Relaxed structures from a DFT study of interstitial O in amorphous In-Ga-Zn oxide (In:Ga:Zn = 2:1:3)

They can include metastable forms and reference structures, such as a clean host or a free molecule. Learned potentials proposed many of the starting structures, and made any amorphous part.

A periodic cell (Ga12In24O91Zn36, charge -2), relaxed in r2SCAN:
163
Lattice="12.7144 0 0 0 12.7144 0 0 0 12.7144" pbc="T T T"
O 4.601 2.9 0.038
Zn 2.529 9.779 0.002
Zn 10.088 11.192 0.144
O 12 11.643 0.075
O 1.626 3.133 0.217
O 9.095 3.385 0.234
Zn 7.711 9.116 0.282
O 11.529 2.004 0.447
O 8.951 0.065 0.618
Zn 4.679 7.404 0.66
Zn 10.082 7.034 0.835
O 2.822 8.031 0.822
Zn 12.081 9.333 0.81
Zn 5.166 11.1 0.952
O 5.809 0.174 1.051
Zn 9.69 1.804 1.124
In 3.297 4.203 1.084
O 6.477 7.83 1.202
O 1.903 0.479 1.327
Ga 0.343 5.901 1.386
O 1.162 10.168 1.425
Ga 0.529 11.96 1.415
Zn 0.252 2.675 1.531
In 7.089 5.782 1.463
O 10.224 9.766 1.453
O 7.102 10.502 1.538
O 4.8 5.615 1.625
O 12.032 7.444 1.621
O 11.873 4.468 1.657
O 9.101 5.934 2.141
O 1.88 5.419 2.241
In 7.506 12.52 2.224
O 4.185 10.392 2.483
In 2.576 8.982 2.815
O 3.642 3.107 2.921
Zn 2.508 1.367 3.02
O 7.006 1.702 3.01
O 9.818 2.282 3.023
In 6.138 9.115 2.988
O 12.324 12.336 2.973
In 10.443 4.383 3.195
O 0.947 2.678 3.3
Zn 10.722 0.603 3.426
Ga 4.85 6.153 3.436
O 4.445 7.936 3.437
In 9.463 10.026 3.4
O 8.076 8.508 3.537
O 6.666 5.771 3.551
Zn 12.065 7.839 3.576
O 9.126 12.125 3.565
Zn 5.187 2.13 3.781
In 2.237 4.326 3.994
O 1.234 7.982 4.042
O 3.961 0.655 4.052
Ga 8.057 2.61 4.191
O 10.959 6.266 4.168
In 8.61 6.629 4.235
O 11.081 9.252 4.436
O 6.203 10.727 4.357
In 4.134 11.378 4.413
O 8.729 4.373 4.516
O 2.109 10.623 4.477
O 3.823 5.438 4.755
In 0.401 11.851 4.845
Zn 12.576 2.309 4.872
O 11.299 3.66 5.133
O 1.263 1.017 5.334
O 6.278 2.937 5.264
O 11.286 0.383 5.394
Zn 6.436 4.806 5.683
O 8.745 1.899 5.763
O 1.16 4.574 5.778
In 12.012 5.603 5.848
O 8.863 10.425 5.773
In 1.476 8.95 5.922
In 9.183 12.525 5.874
O 5.998 6.611 6.09
Zn 4.104 6.9 6.107
Ga 6.946 10.692 6.055
O 9.062 7.367 6.177
O 12.682 10.5 6.338
O 3.499 8.702 6.38
In 10.353 8.989 6.379
O 4.519 11.262 6.493
O 7.167 12.47 6.506
In 9.518 3.789 6.55
O 0.006 7.406 6.608
Zn 6.757 1.666 6.757
Ga 1.916 1.553 6.929
Zn 11.521 1.027 7.243
O 3.032 2.978 7.197
O 7.826 4.86 7.157
Ga 2.166 4.578 7.336
O 6.469 9.357 7.25
In 7.387 7.332 7.477
O 10.939 5.095 7.583
Ga 4.629 9.641 7.602
O 3.214 6.015 7.665
Ga 4.256 12.439 7.871
O 9.923 12.7 7.912
O 2.465 0.148 7.986
O 0.361 1.885 7.952
O 10.487 2.583 8.019
O 5.138 1.309 8.174
Ga 12.533 10.341 8.161
O 1.185 9.129 8.27
O 10.807 9.642 8.324
O 7.666 2.269 8.543
In 0.623 7 8.58
Zn 12.006 3.641 8.699
Zn 7.013 4.422 8.844
O 0.948 4.811 8.761
Ga 9.282 1.499 8.88
Zn 3.981 2.739 8.977
Zn 9.985 5.915 9.072
O 6.351 6.543 9.149
O 4.238 8.573 9.096
O 4.638 11.116 9.066
O 8.869 7.595 9.174
O 12.377 11.719 9.333
Zn 1.272 0.845 9.415
In 4.257 6.404 9.446
Zn 10.39 11.737 9.535
Zn 6.412 1.133 9.602
O 5.155 4.174 9.561
O 11.561 7.029 9.633
Zn 2.445 9.076 9.721
O 7.585 12.417 10.045
O 2.454 2.447 10.149
O 8.567 4.892 10.069
O 2.074 7.164 10.096
In 10.289 8.708 10.333
Zn 7.617 10.64 10.364
O 10.077 1.001 10.511
O 12.149 3.368 10.692
In 7.638 6.858 10.814
Zn 5.099 8.966 10.829
Zn 3.84 11.477 10.764
In 1.434 4.154 10.935
O 9.613 10.658 10.932
O 6.973 9.081 11.047
O 2.067 10.498 10.96
O 0.836 0.484 11.217
Zn 0.244 11.153 11.158
O 4.237 0.514 11.406
Zn 11.84 1.375 11.35
O 6.942 1.969 11.408
O 4.624 7.179 11.43
Zn 7.94 3.74 11.509
Zn 5.113 4.388 11.514
Zn 12.241 7.042 11.474
Zn 8.427 0.593 11.561
O 12.061 9.008 11.569
O 3.24 4.979 11.697
Zn 2.556 6.833 11.963
In 2.494 1.405 12.143
O 10.709 5.982 12.053
O 6.799 5.272 12.166
O 8.998 7.933 12.154
O 4.411 10.222 12.18
O 0.79 5.86 12.292
In 10.979 4.032 12.365
Ga 5.527 1.38 12.469

A periodic cell (Ga12In24O91Zn36, charge -2), relaxed in HSE06:
163
Lattice="12.7144 0 0 0 12.7144 0 0 0 12.7144" pbc="T T T"
Zn 2.547 9.79 0.015
O 4.703 2.971 0.081
Zn 10.11 11.192 0.13
O 12.021 11.625 0.073
O 1.659 3.112 0.22
O 9.128 3.349 0.188
Zn 7.696 9.1 0.28
O 11.559 2.015 0.444
O 8.98 0.07 0.602
Zn 4.667 7.403 0.669
Zn 10.079 7.022 0.834
O 2.817 8.035 0.822
Zn 12.09 9.316 0.799
O 5.858 0.181 1.009
Zn 5.177 11.118 0.959
Zn 9.728 1.805 1.129
In 3.322 4.194 1.083
O 6.463 7.844 1.22
O 1.892 0.458 1.319
Ga 0.34 5.9 1.387
O 10.238 9.772 1.448
O 1.164 10.162 1.43
Ga 0.519 11.941 1.434
Zn 0.269 2.698 1.533
In 7.077 5.813 1.476
O 4.803 5.628 1.643
O 12.029 7.434 1.636
O 7.114 10.508 1.551
O 11.867 4.471 1.674
O 9.088 5.931 2.149
O 1.879 5.398 2.224
In 7.537 12.533 2.187
O 4.178 10.407 2.474
In 2.577 9.005 2.81
O 3.665 3.111 2.916
Zn 2.533 1.367 2.986
O 7.027 1.685 3.012
O 9.835 2.281 3.023
In 6.141 9.132 2.994
O 12.331 12.333 2.991
In 10.438 4.388 3.204
O 0.993 2.685 3.286
Ga 4.853 6.185 3.444
O 4.448 7.963 3.43
In 9.455 10.03 3.364
Zn 10.72 0.594 3.484
O 8.079 8.517 3.529
O 6.667 5.799 3.559
Zn 12.046 7.85 3.596
O 9.116 12.108 3.554
Zn 5.205 2.116 3.771
O 3.965 0.651 4.039
In 2.269 4.331 3.971
O 1.219 8.034 4.021
Ga 8.07 2.6 4.186
O 10.958 6.26 4.194
In 8.608 6.639 4.226
O 6.157 10.706 4.376
In 4.124 11.384 4.411
O 8.727 4.37 4.507
O 11.01 9.232 4.467
O 2.124 10.642 4.474
O 3.805 5.471 4.74
Zn 12.668 2.413 4.886
In 0.411 11.856 4.854
O 11.296 3.661 5.123
O 6.29 2.935 5.251
O 11.252 0.302 5.419
O 1.234 1.023 5.352
Zn 6.461 4.809 5.674
O 8.761 1.896 5.752
O 1.163 4.471 5.753
In 12.037 5.577 5.844
O 8.786 10.451 5.787
In 1.489 8.934 5.918
In 9.156 12.521 5.888
O 5.982 6.6 6.109
Zn 4.094 6.898 6.132
Ga 6.877 10.724 6.073
O 8.994 7.369 6.174
O 0.028 10.484 6.324
O 3.489 8.706 6.413
In 10.207 9.022 6.369
In 9.519 3.786 6.538
O 4.537 11.271 6.496
O 7.144 12.496 6.499
O 0.21 7.271 6.593
Zn 6.754 1.688 6.756
Ga 1.915 1.557 6.93
Zn 11.509 1.025 7.216
O 3.03 2.971 7.214
O 7.829 4.833 7.151
Ga 2.162 4.57 7.323
O 6.447 9.375 7.274
In 7.34 7.357 7.481
O 10.934 5.095 7.556
Ga 4.61 9.652 7.627
O 3.234 5.978 7.675
O 0.352 1.879 7.941
Ga 4.254 12.448 7.869
O 9.902 12.707 7.914
O 2.467 0.155 7.974
O 10.493 2.59 8.003
Ga 12.504 10.307 8.13
O 5.133 1.309 8.198
O 1.144 9.101 8.29
O 10.788 9.6 8.268
O 7.673 2.264 8.535
In 0.633 6.978 8.597
Zn 12.016 3.635 8.695
Zn 7.007 4.446 8.843
O 0.959 4.795 8.758
Ga 9.291 1.514 8.865
Zn 3.987 2.758 8.987
Zn 9.966 5.928 9.031
O 4.223 8.581 9.118
O 4.599 11.123 9.065
O 6.348 6.566 9.157
O 8.863 7.612 9.166
O 12.347 11.663 9.322
Zn 1.289 0.875 9.399
In 4.255 6.419 9.443
Zn 10.384 11.764 9.545
Zn 6.439 1.12 9.59
O 5.151 4.203 9.573
O 11.557 7.018 9.617
Zn 2.417 9.075 9.723
O 8.554 4.911 10.063
O 2.079 7.151 10.097
O 7.567 12.394 10.079
O 2.456 2.445 10.164
In 10.298 8.699 10.317
Zn 7.641 10.612 10.362
O 10.07 1.005 10.496
O 12.161 3.381 10.698
In 7.656 6.862 10.809
Zn 3.849 11.487 10.781
In 1.447 4.142 10.946
Zn 5.096 8.947 10.851
O 9.622 10.636 10.912
O 2.075 10.497 10.976
O 6.969 9.064 11.055
Zn 0.25 11.15 11.14
O 0.806 0.483 11.178
Zn 11.825 1.395 11.341
O 6.935 1.978 11.39
O 4.614 7.156 11.435
O 4.195 0.528 11.465
Zn 7.937 3.758 11.517
Zn 5.126 4.44 11.525
Zn 12.223 7.015 11.465
Zn 8.416 0.616 11.559
O 12.045 8.978 11.564
O 3.23 4.969 11.721
Zn 2.548 6.821 11.967
In 2.434 1.365 12.143
O 10.708 5.964 12.066
O 6.83 5.307 12.185
O 8.999 7.925 12.151
O 4.427 10.231 12.183
O 0.779 5.845 12.293
In 10.997 4.029 12.372
Ga 5.52 1.412 12.464

A periodic cell (Ga12In24O90Zn36), relaxed in r2SCAN:
162
Lattice="12.7144 0 0 0 12.7144 0 0 0 12.7144" pbc="T T T"
O 12.016 11.568 0.141
O 1.599 3.15 0.176
O 9.278 3.598 0.176
Zn 7.79 9.062 0.229
Zn 10.088 11.184 0.155
O 11.572 2.021 0.393
O 9.019 0.11 0.616
Zn 4.723 7.412 0.664
O 2.857 8.03 0.741
Zn 12.165 9.436 0.791
Zn 5.236 11.099 0.884
O 5.845 0.183 0.999
Zn 9.727 1.905 1.045
In 3.278 4.196 1.071
O 6.536 7.827 1.131
Zn 10.041 7.529 1.168
O 1.876 0.569 1.334
In 7.146 5.789 1.421
Ga 0.282 5.895 1.369
O 10.175 9.623 1.425
O 1.249 10.2 1.424
Ga 0.573 11.988 1.434
Zn 0.291 2.597 1.522
O 7.169 10.507 1.464
O 4.814 5.609 1.569
O 12.066 7.502 1.558
O 11.834 4.467 1.665
O 9.151 6.04 2.096
O 1.855 5.463 2.153
In 7.535 12.548 2.185
O 4.235 10.411 2.429
In 2.623 9.003 2.799
O 3.63 3.151 2.918
In 6.179 9.143 2.925
O 7.003 1.727 2.966
O 9.81 2.289 2.969
O 12.336 12.348 2.971
Zn 2.504 1.407 3.068
In 10.43 4.391 3.173
O 0.939 2.738 3.297
O 4.49 7.94 3.331
Zn 10.725 0.621 3.396
Ga 4.877 6.147 3.384
O 6.691 5.783 3.499
O 8.108 8.504 3.468
In 9.458 10.049 3.455
O 9.142 12.134 3.538
Zn 12.126 7.869 3.56
Zn 5.192 2.157 3.759
O 3.985 0.675 4.033
In 2.212 4.397 3.957
O 1.286 7.98 4.035
O 10.998 6.294 4.096
Ga 8.057 2.606 4.161
In 8.612 6.634 4.21
O 6.248 10.724 4.328
O 11.138 9.291 4.388
In 4.179 11.397 4.375
O 8.729 4.382 4.472
O 2.144 10.634 4.451
O 3.816 5.491 4.705
Zn 12.555 2.294 4.845
In 0.435 11.874 4.834
O 11.311 3.682 5.104
O 1.294 1.05 5.299
O 6.294 2.936 5.254
O 11.311 0.412 5.375
O 8.754 1.89 5.727
Zn 6.464 4.786 5.709
O 1.181 4.696 5.763
In 12.008 5.641 5.791
O 8.907 10.403 5.754
In 1.498 8.98 5.902
In 9.21 12.516 5.866
Ga 6.961 10.687 6.043
O 6.002 6.576 6.114
Zn 4.111 6.912 6.064
O 9.114 7.371 6.128
O 0.002 10.527 6.332
O 3.517 8.708 6.361
In 10.466 8.957 6.355
In 9.557 3.771 6.493
O 4.567 11.259 6.454
O 7.202 12.457 6.513
O 12.559 7.509 6.587
Zn 6.768 1.647 6.735
Ga 1.934 1.586 6.905
O 7.895 4.844 7.149
Zn 11.541 1.012 7.239
O 3.03 3.028 7.192
O 6.479 9.347 7.244
Ga 2.168 4.627 7.327
In 7.45 7.362 7.421
O 10.992 5.105 7.546
Ga 4.633 9.631 7.593
O 3.186 6.088 7.688
Ga 4.261 12.429 7.829
O 2.475 0.167 7.947
O 0.375 1.903 7.929
O 9.936 12.69 7.909
O 10.494 2.581 7.981
O 5.145 1.298 8.168
O 1.196 9.091 8.236
Ga 12.571 10.355 8.153
O 10.87 9.605 8.332
O 7.67 2.258 8.557
Zn 12.024 3.645 8.622
In 0.48 7.02 8.551
O 0.945 4.882 8.75
Zn 7.112 4.361 8.84
Ga 9.305 1.506 8.861
Zn 3.992 2.737 8.96
Zn 9.972 5.92 8.957
O 4.587 11.066 9.011
O 6.493 6.496 9.091
O 8.911 7.603 9.125
O 4.22 8.509 9.105
In 4.463 6.345 9.296
O 12.399 11.731 9.321
Zn 1.272 0.815 9.389
Zn 10.404 11.712 9.528
Zn 6.419 1.108 9.597
O 5.174 4.193 9.553
Zn 2.442 9.098 9.701
O 11.516 6.92 9.817
O 2.449 2.454 10.12
O 8.679 4.887 10.097
O 7.484 12.351 10.12
O 1.677 7.356 10.333
In 10.322 8.683 10.323
Zn 7.637 10.572 10.359
O 10.057 0.961 10.493
O 12.112 3.342 10.604
Zn 3.891 11.482 10.742
In 7.715 6.801 10.787
Zn 5.163 8.901 10.805
In 1.39 4.137 10.876
O 9.616 10.627 10.94
O 7.063 8.969 11.047
O 2.107 10.532 10.951
O 0.823 0.486 11.207
Zn 0.266 11.169 11.16
Zn 11.819 1.372 11.294
O 4.702 7.068 11.348
O 4.245 0.523 11.388
O 6.994 1.982 11.428
Zn 12.682 7.333 11.387
Zn 7.977 3.715 11.51
Zn 5.071 4.471 11.513
O 12.091 9.133 11.543
Zn 8.415 0.53 11.556
O 3.102 5.028 11.711
Zn 2.75 6.901 11.856
In 2.494 1.421 12.11
O 6.827 5.243 12.138
O 9.19 7.734 12.118
O 4.494 10.183 12.118
O 0.123 5.604 12.213
In 11.187 4.091 12.336
Ga 5.532 1.413 12.444
O 4.567 2.929 12.677
Zn 2.598 9.817 12.695
